Relaxed structures: Zn0.75Mg0.25Se0.375Te0.625/AlP0.5625Sb0.4375 on Zn0.4375Cd0.5625Se(110)

Each layer is strained to the substrate's lattice, and an alloy is one quasirandom cell.

Bulk Zn0.75Mg0.25Se0.375Te0.625, strained in its (110) plane (4 Mg, 6 Se, 10 Te and 12 Zn atoms), relaxed in r2SCAN+rVV10:
32
Lattice="8.3594 0 0 0 11.822 0 0 0 8.6006" pbc="T T T"
Se 2.05 4.441 1.028
Zn 8.316 0.162 1.058
Se 6.325 4.38 1.097
Zn 4.21 5.707 1.057
Zn 8.346 5.806 1.12
Te 6.347 10.286 1.11
Te 2.016 10.397 1.058
Mg 4.22 0.133 1.206
Mg 2.035 2.906 3.074
Zn 6.346 2.965 3.131
Se 8.285 1.452 3.202
Se 4.257 1.659 3.199
Te 4.234 7.244 3.194
Se 8.295 7.195 3.174
Mg 1.927 8.745 3.222
Zn 6.396 8.729 3.219
Mg 4.211 0.189 5.261
Zn 8.35 5.966 5.295
Te 6.337 10.295 5.344
Zn 8.313 0.198 5.415
Te 2.047 4.4 5.39
Te 6.324 4.361 5.37
Zn 4.199 5.853 5.407
Te 2.015 10.405 5.407
Te 0.003 7.309 7.547
Zn 2.074 8.888 7.541
Zn 6.289 8.864 7.535
Se 8.344 1.53 7.569
Te 4.185 1.657 7.566
Zn 1.948 3.032 7.613
Zn 6.404 3.031 7.638
Te 4.183 7.324 7.564

Bulk AlP0.5625Sb0.4375, strained in its (110) plane (16 Al, 9 P and 7 Sb atoms), relaxed in r2SCAN+rVV10:
32
Lattice="8.3594 0 0 0 11.822 0 0 0 8.045" pbc="T T T"
Al 4.03 0.117 1.047
P 2.113 4.403 1.067
P 6.241 4.4 1.093
Al 0.009 5.71 1.135
P 2.126 10.405 1.12
Sb 6.252 10.395 1.08
Al 4.169 5.733 1.157
Al 0.167 11.81 1.167
P 0.049 1.583 2.946
Al 6.264 2.817 2.881
Al 2.116 8.727 2.879
P 4.136 1.579 2.973
Al 2.103 2.953 2.995
P 0.053 7.296 2.959
P 4.128 7.308 2.954
Al 6.249 8.563 2.997
Al 0 0.151 4.84
Al 0.182 5.851 4.878
Al 4.011 5.88 4.855
Sb 6.234 10.401 4.928
Al 4.164 0.275 5.01
P 2.12 4.394 4.952
Sb 6.254 4.418 4.987
Sb 2.114 10.399 4.97
Al 2.209 3.112 7.047
Al 6.276 8.848 7.027
Sb 0.029 1.564 7.079
P 4.117 1.581 7.099
Sb 0.066 7.326 7.077
Sb 4.122 7.328 7.076
Al 6.115 2.974 7.218
Al 2.093 9.031 7.229

A superlattice of the two layers (32 Al, 8 Mg, 18 P, 14 Sb, 12 Se, 20 Te and 24 Zn atoms), relaxed in r2SCAN:
128
Lattice="8.3594 0 0 0 11.822 0 0 0 33.2912" pbc="T T T"
Mg 4.234 0.29 0.897
Se 2.115 4.356 0.974
Se 6.265 4.289 1.14
Zn 4.216 5.741 1.066
Zn 8.344 5.748 1.066
Zn 8.358 0.135 1.171
Te 6.316 10.297 1.222
Te 2.103 10.401 1.2
Se 4.242 1.535 3.118
Mg 2.048 2.831 3.064
Zn 6.307 2.86 3.195
Se 8.295 7.095 3.189
Se 8.29 1.401 3.317
Te 4.234 7.16 3.274
Mg 1.935 8.641 3.3
Zn 6.389 8.637 3.274
Mg 4.205 0.103 5.217
Zn 8.353 5.88 5.323
Te 2.044 4.296 5.405
Te 6.316 4.277 5.414
Te 6.336 10.223 5.377
Zn 8.319 0.116 5.485
Zn 4.186 5.755 5.466
Te 2.015 10.32 5.464
Zn 6.285 8.775 7.548
Se 8.346 1.442 7.629
Te 4.184 1.535 7.568
Zn 1.959 2.928 7.648
Te 0.005 7.225 7.578
Te 4.174 7.244 7.608
Zn 2.071 8.816 7.605
Zn 6.394 2.926 7.675
Zn 8.318 0.074 9.711
Se 2.051 4.348 9.661
Se 6.319 4.3 9.728
Zn 4.2 5.628 9.69
Te 6.342 10.204 9.716
Te 2.016 10.304 9.74
Mg 4.217 0.049 9.848
Zn 8.35 5.726 9.755
Mg 2.041 2.85 11.734
Se 8.29 1.404 11.828
Se 4.253 1.583 11.845
Zn 6.339 2.904 11.772
Se 8.306 7.103 11.825
Te 4.237 7.155 11.836
Zn 6.402 8.639 11.808
Mg 1.938 8.66 11.915
Mg 4.219 0.142 13.931
Te 6.343 10.247 13.888
Zn 8.333 0.138 14.017
Te 6.314 4.261 14.043
Zn 4.182 5.758 14.042
Zn 8.355 5.874 13.956
Te 2.045 4.288 14.085
Te 2.031 10.351 14.08
Zn 6.268 8.891 16.12
Se 0.021 1.474 16.204
Te 0.034 7.334 16.165
Te 4.137 7.331 16.153
Te 4.161 1.553 16.314
Zn 6.394 3.039 16.404
Zn 1.97 3.075 16.439
Zn 2.078 9.06 16.377
P 6.288 4.49 18.248
Sb 6.273 10.396 18.188
Al 0.131 0.061 18.258
P 2.065 4.494 18.313
Al 4.17 5.76 18.311
P 2.064 10.432 18.277
Al 0.001 5.788 18.358
Al 4.027 11.807 18.457
Al 6.265 2.896 20.028
Al 2.085 8.796 20.043
P 0.041 1.649 20.052
P 0.044 7.379 20.146
P 4.12 7.375 20.079
Al 6.255 8.629 20.148
P 4.132 1.644 20.196
Al 2.089 3.029 20.197
Al 8.354 0.21 21.961
Al 0.174 5.91 22.048
Al 4.008 5.952 21.998
P 2.116 4.464 22.146
Sb 6.246 4.483 22.146
Sb 2.118 10.472 22.133
Sb 6.223 10.468 22.089
Al 4.165 0.355 22.218
Sb 0.024 1.625 24.217
Al 2.203 3.181 24.224
Sb 0.06 7.398 24.238
Sb 4.122 7.4 24.225
Al 6.275 8.925 24.202
P 4.116 1.66 24.28
Al 6.116 3.046 24.38
Al 2.089 9.098 24.384
Al 4.03 0.186 26.243
P 2.108 4.48 26.274
P 6.245 4.471 26.298
Al 0.006 5.791 26.345
P 2.125 10.479 26.313
Sb 6.25 10.466 26.316
Al 0.165 0.06 26.368
Al 4.171 5.808 26.358
P 4.137 1.65 28.144
Al 6.27 2.881 28.081
Al 2.118 8.81 28.072
P 0.052 1.638 28.168
Al 2.1 3.024 28.186
P 0.056 7.391 28.159
P 4.129 7.388 28.155
Al 6.249 8.642 28.245
Al 0.004 0.207 30.081
P 2.11 4.496 30.116
Al 0.177 5.946 30.066
Al 4.025 5.962 30.056
Al 4.176 0.353 30.163
Sb 6.272 4.527 30.152
Sb 2.128 10.464 30.17
Sb 6.236 10.462 30.215
P 4.145 1.739 32.131
Al 2.196 3.129 32.114
Sb 0.016 1.612 32.327
Al 6.142 3.02 32.31
Sb 0.039 7.328 32.316
Sb 4.169 7.334 32.318
Al 2.097 8.934 32.322
Al 6.291 8.876 32.304
